Relaxed point defects in Sr3Lu4O9 (R32)

Each is one defect in a periodic cell, named by the atoms that it adds and removes. Nearby atoms may have rearranged, and its site needn't be the most stable one. Unless it was free, the lattice is the bulk crystal's, which may come from another functional.

N in place of one O atom (Lu16NO35Sr12, charge +1), loosely relaxed in r2SCAN:
64
Lattice="-5.8652 -3.3863 8.2244 0 6.7726 8.2244 -5.8652 3.3863 -8.2244" pbc="T T T"
Lu -5.867 3.372 -4.325
O -4.322 3.948 -2.666
O -6.242 1.786 -2.649
O -7.16 4.576 -2.59
Sr -8.706 1.694 -2.006
Sr -2.998 1.826 -1.963
Sr -5.836 6.649 -2.037
Lu -5.862 3.381 -1.164
O -2.375 0.025 -0.044
O -7.609 2.94 0.038
O -4.597 2.159 0.077
O -5.481 5.101 0.153
Sr -2.992 5.063 0.426
Sr -5.86 0.089 0.462
Lu -5.839 6.934 1.208
Lu -8.864 1.663 1.253
Lu -2.846 1.677 1.264
Sr -5.867 3.378 2.101
O -7.109 1.226 2.604
O -4.21 6.406 2.64
O -4.102 0.467 2.673
O -9.395 3.231 2.743
O -3.394 3.352 2.673
O -9.886 0.325 2.822
O -1.252 1.377 2.829
O -6.499 8.259 2.848
Lu -5.856 -0.017 3.869
Lu -8.95 4.988 3.88
Lu -2.906 5.075 3.865
N -6.708 4.843 3.983
Lu -2.947 1.697 4.328
Lu -8.804 1.69 4.371
Lu -5.682 6.842 4.394
O -7.18 5.491 5.318
O -6.993 1.207 5.417
O -3.874 6.424 5.422
O -6.415 -1.685 5.505
O -4.196 0.347 5.485
O -3.444 3.44 5.524
O -9.322 3.502 5.484
O -1.183 5.356 5.469
O -9.991 6.346 5.526
Sr -5.926 3.393 6.113
Lu -5.883 0.016 6.932
Lu -2.936 5.108 6.947
Lu -8.807 5.06 6.975
Sr -2.917 1.665 7.734
O -5.323 1.704 8.139
O -4.666 -1.307 8.162
O -7.57 -0.372 8.228
O -7.603 3.771 8.199
O -10.536 4.695 8.17
O -4.68 4.756 8.165
O -8.272 6.755 8.187
O -1.768 3.788 8.267
Lu -5.81 3.379 9.384
Sr -5.863 0.007 10.155
Sr -8.709 5.089 10.224
Sr -2.967 5.091 10.176
O -7.061 2.182 10.85
O -4.196 3.013 10.915
O -6.296 5.022 10.877
Lu -5.873 3.379 12.492
Sr -5.857 3.416 15.845

N in place of one O atom (Lu16NO35Sr12, charge +3, atomic moments summing to 1.5 μB), loosely relaxed in r2SCAN:
64
Lattice="-5.8652 -3.3863 8.2244 0 6.7726 8.2244 -5.8652 3.3863 -8.2244" pbc="T T T"
Sr -5.898 3.385 -7.716
Lu -5.875 3.343 -4.287
O -6.451 1.793 -2.669
O -4.219 3.741 -2.665
O -7.019 4.671 -2.724
Sr -5.917 6.791 -2.007
Sr -8.823 1.699 -1.949
Sr -2.97 1.718 -1.905
Lu -5.925 3.38 -1.217
O -8.221 0.041 0.009
O -2.481 0.042 0.044
O -7.658 3.077 0.031
O -5.393 5.134 -0.036
O -4.693 2.197 0.1
Sr -5.785 0.06 0.523
Lu -5.801 6.84 1.21
Lu -8.824 1.784 1.262
Lu -2.922 1.78 1.251
Sr -5.686 3.522 1.999
N -7.895 5.773 2.147
O -9.139 6.096 2.153
O -1.282 1.129 2.644
O -10.008 0.359 2.693
O -4.154 0.55 2.692
O -7.231 1.072 2.682
O -3.273 3.274 2.781
O -4.779 5.779 2.842
O -6.346 8.285 2.794
O -9.444 3.171 2.876
Lu -5.827 0.011 3.942
Lu -2.947 5.049 3.879
Lu -8.912 4.799 4.12
Lu -8.817 1.567 4.343
Lu -2.918 1.678 4.322
Lu -5.839 6.8 4.503
O -7.14 5.241 5.209
O -9.932 6.281 5.272
O -3.97 6.443 5.419
O -6.515 -1.542 5.478
O -4.19 0.386 5.539
O -7.022 1.294 5.533
O -3.421 3.447 5.538
O -1.31 5.413 5.512
O -9.292 3.359 5.683
Sr -5.818 3.365 6.21
Lu -5.869 -0.023 7
Lu -2.937 5.161 6.973
Lu -8.761 5.133 7.059
Sr -8.826 1.724 7.736
Sr -2.926 1.806 7.718
O -4.7 -1.35 8.239
O -7.597 -0.341 8.229
O -7.543 3.845 8.234
O -1.617 3.937 8.183
O -4.622 4.661 8.248
O -5.326 1.667 8.255
O -10.362 4.731 8.387
Lu -5.894 3.365 9.416
Sr -5.974 -0.003 10.224
Sr -2.911 5.281 10.211
Sr -8.626 5.261 10.282
O -6.917 2.231 11.03
O -5.976 4.938 10.968
Lu -6.002 3.436 12.731

N in place of one O atom (Lu16NO35Sr12, atomic moments summing to 0.7 μB), loosely relaxed in r2SCAN:
64
Lattice="-5.8652 -3.3863 8.2244 0 6.7726 8.2244 -5.8652 3.3863 -8.2244" pbc="T T T"
Sr -5.915 3.398 -7.773
Lu -5.853 3.373 -4.364
O -6.932 4.674 -2.815
O -6.439 1.759 -2.707
O -4.178 3.704 -2.718
Sr -2.888 1.633 -1.992
Sr -8.852 1.725 -1.963
Sr -5.908 6.806 -1.964
Lu -5.895 3.414 -1.278
O -5.284 5.097 -0.051
O -8.229 0.025 -0.048
O -10.507 2.078 0.022
O -4.676 2.09 -0.043
O -1.722 2.912 -0.035
O -7.59 3.027 0.022
O -7.559 7.151 0.067
Sr -8.867 5.087 0.42
Lu -5.765 6.765 1.248
Lu -8.764 1.677 1.259
Lu -2.973 1.689 1.253
Sr -5.797 3.325 1.929
O -1.228 1.25 2.609
O -9.943 0.391 2.677
O -9.391 3.289 2.716
O -3.403 3.298 2.74
N -7.047 5.514 2.698
O -6.381 8.421 2.668
O -4.065 0.458 2.755
O -7.154 1.391 2.795
O -4.189 6.515 2.83
Lu -5.865 0.007 3.842
Lu -8.865 5.036 3.894
Lu -2.934 5.087 3.857
Lu -8.819 1.679 4.343
Lu -5.89 6.798 4.346
Lu -2.92 1.692 4.376
O -9.897 6.355 5.431
O -6.38 -1.597 5.458
O -4.237 0.393 5.486
O -3.419 3.468 5.478
O -7.111 5.369 5.469
O -1.306 5.478 5.495
O -7.094 1.254 5.593
O -9.352 3.405 5.562
O -4.184 6.306 5.63
Sr -5.802 3.334 6.234
Lu -8.81 5.105 6.947
Lu -5.845 -0.044 6.961
Lu -2.898 5.031 6.978
Sr -8.732 1.665 7.751
Sr -5.799 6.717 7.786
O -5.428 1.659 8.244
O -7.59 3.806 8.185
O -4.63 4.594 8.214
O -10.495 4.724 8.239
O -2.475 6.737 8.252
Lu -5.908 3.385 9.481
Sr -5.948 0.02 10.203
Sr -8.73 5.068 10.187
Sr -2.978 5.086 10.224
O -4.172 2.926 10.838
O -7.003 2.154 10.988
O -6.329 4.993 10.957
Lu -5.868 3.391 12.601

N in place of one O atom (Lu16NO35Sr12, charge +2, atomic moments summing to 0.7 μB), loosely relaxed in r2SCAN:
64
Lattice="-5.8652 -3.3863 8.2244 0 6.7726 8.2244 -5.8652 3.3863 -8.2244" pbc="T T T"
Sr -5.924 3.353 -7.733
Lu -5.876 3.352 -4.309
O -6.479 1.799 -2.707
O -4.22 3.729 -2.673
O -6.999 4.698 -2.739
Sr -5.888 6.825 -2.015
Sr -8.833 1.69 -1.936
Sr -2.974 1.722 -1.907
Lu -5.943 3.377 -1.239
O -5.411 5.127 -0.069
O -8.237 0.021 0.027
O -2.504 0.054 0.031
O -7.662 3.053 0.034
O -4.71 2.2 0.092
Sr -5.804 0.059 0.529
Lu -5.857 6.815 1.201
Lu -8.84 1.76 1.28
Lu -2.941 1.776 1.262
Sr -5.738 3.569 1.995
O -9.005 6.069 2.169
N -7.683 5.661 2.295
O -1.273 1.158 2.637
O -9.987 0.332 2.694
O -4.141 0.53 2.693
O -7.203 1.133 2.689
O -3.287 3.27 2.79
O -4.721 5.828 2.808
O -6.322 8.32 2.753
O -9.5 3.144 2.896
Lu -5.825 0.015 3.937
Lu -2.956 5.057 3.869
Lu -8.86 4.848 4.033
Lu -8.811 1.583 4.365
Lu -2.926 1.683 4.358
Lu -5.88 6.79 4.464
O -7.141 5.283 5.324
O -9.939 6.277 5.277
O -4 6.466 5.397
O -6.515 -1.544 5.478
O -4.198 0.354 5.525
O -7.008 1.283 5.54
O -3.45 3.464 5.529
O -1.327 5.432 5.493
O -9.25 3.34 5.687
Sr -5.826 3.368 6.22
Lu -2.96 5.179 6.95
Lu -5.865 -0.021 7.009
Lu -8.751 5.122 7.016
Sr -8.845 1.732 7.747
Sr -2.879 1.861 7.92
O -1.607 4.006 8.132
O -4.715 -1.369 8.244
O -7.608 -0.337 8.228
O -4.636 4.665 8.236
O -5.32 1.663 8.266
O -7.551 3.835 8.252
O -10.381 4.709 8.341
Lu -5.893 3.365 9.418
Sr -5.987 -0.007 10.229
Sr -8.696 5.188 10.243
Sr -2.92 5.207 10.196
O -6.929 2.24 11.021
O -5.954 4.935 10.969
Lu -5.996 3.441 12.725
